Relaxed structures from a DFT study of the gas-phase silylation RhCl(PF3)2 + SiH4 → Rh(SiH3)(PF3)2 + HCl

They can include metastable forms and fragments. Learned potentials proposed many of the starting structures.

The reactants' complex (1 Cl, 6 F, 4 H, 2 P, 1 Rh and 1 Si atoms, singlet), relaxed in ωB97X-D3(BJ):
15
pbc="F F F"
Rh 0.617 -0.544 0.038
Cl 2.744 0.096 0.673
F -2.483 0.01 -0.491
P -1.36 -1.061 -0.602
F -1.593 -1.499 -2.073
F -2.087 -2.234 0.12
F -1.374 -0.393 2.679
P 0.091 -0.18 2.186
F 0.297 1.276 2.664
F 0.84 -0.943 3.307
Si 0.812 1.188 -1.554
H -0.317 1.169 -2.52
H 0.614 2.323 -0.619
H 2.08 1.371 -2.294
H 1.119 -0.578 -1.515
